Relaxed crystal structures

Ti5MoC6 (C2/m), relaxed in r2SCAN:
{"group": "C2/m", "cell": {"a": 5.296, "b": 9.176, "c": 5.296, "beta": 109.46}, "sites": [["Ti", "2a", 0, 0, 0], ["Ti", "4g", 0, 0.3319, 0], ["Ti", "4h", 0, 0.1666, 0.5], ["Mo", "2d", 0, 0.5, 0.5], ["C", "4i", 0.2497, 0, 0.7502], ["C", "8j", 0.2498, 0.167, 0.2507]]}

Ti3Mo (Pm-3n), relaxed in r2SCAN:
{"group": "Pm-3n", "cell": {"a": 5.113}, "sites": [["Mo", "2a", 0, 0, 0], ["Ti", "6c", 0.25, 0, 0.5]]}

Ti2Mo (I4/mmm), relaxed in r2SCAN:
{"group": "I4/mmm", "cell": {"a": 3.213, "c": 9.602}, "sites": [["Mo", "2a", 0, 0, 0], ["Ti", "4e", 0, 0, 0.349]]}

TiC6 (R-3m), relaxed in r2SCAN:
{"group": "R-3m", "cell": {"a": 4.359, "c": 10.99}, "sites": [["Ti", "3a", 0, 0, 0], ["C", "18g", 0.3333, 0, 0.5]]}

TiC6 (P6/mmm), relaxed in r2SCAN:
{"group": "P6/mmm", "cell": {"a": 4.362, "c": 3.656}, "sites": [["Ti", "1a", 0, 0, 0], ["C", "6k", 0.3331, 0, 0.5]]}

Ti3Mo (R-3m), relaxed in r2SCAN:
{"group": "R-3m", "cell": {"a": 4.711, "c": 10.381}, "sites": [["Mo", "3a", 0, 0, 0], ["Ti", "3b", 0, 0, 0.5], ["Ti", "6c", 0, 0, 0.2426]]}

Ti5Mo2 (R-3m), relaxed in r2SCAN:
{"group": "R-3m", "cell": {"a": 4.422, "c": 20.417}, "sites": [["Ti", "3a", 0, 0, 0], ["Ti", "6c", 0, 0, 0.1373], ["Ti", "6c", 0, 0, 0.2811], ["Mo", "6c", 0, 0, 0.4297]]}

Ti3Mo (R-3m), relaxed in r2SCAN:
{"group": "R-3m", "cell": {"a": 4.487, "c": 11.392}, "sites": [["Mo", "3a", 0, 0, 0], ["Ti", "3b", 0, 0, 0.5], ["Ti", "6c", 0, 0, 0.252]]}

Ti3Mo (Immm), relaxed in PBEsol:
{"group": "Immm", "cell": {"a": 3.159, "b": 4.536, "c": 8.969}, "sites": [["Ti", "2a", 0, 0, 0], ["Ti", "4j", 0.5, 0, 0.2733], ["Mo", "2c", 0.5, 0.5, 0]]}

Ti3Mo (Immm), relaxed in r2SCAN:
{"group": "Immm", "cell": {"a": 3.194, "b": 4.567, "c": 9.115}, "sites": [["Ti", "2a", 0, 0, 0], ["Ti", "4j", 0.5, 0, 0.2763], ["Mo", "2c", 0.5, 0.5, 0]]}

Ti4Mo (Fmmm), relaxed in r2SCAN:
{"group": "Fmmm", "cell": {"a": 3.231, "b": 4.809, "c": 21.87}, "sites": [["Mo", "4a", 0, 0, 0], ["Ti", "8i", 0, 0, 0.4062], ["Ti", "8i", 0, 0, 0.1993]]}

Ti4Mo (I4/m), relaxed in PBEsol:
{"group": "I4/m", "cell": {"a": 7.155, "c": 3.168}, "sites": [["Mo", "2a", 0, 0, 0], ["Ti", "8h", 0.4092, 0.2186, 0]]}

Ti4Mo (I4/m), relaxed in r2SCAN:
{"group": "I4/m", "cell": {"a": 7.244, "c": 3.211}, "sites": [["Mo", "2a", 0, 0, 0], ["Ti", "8h", 0.4096, 0.2201, 0]]}
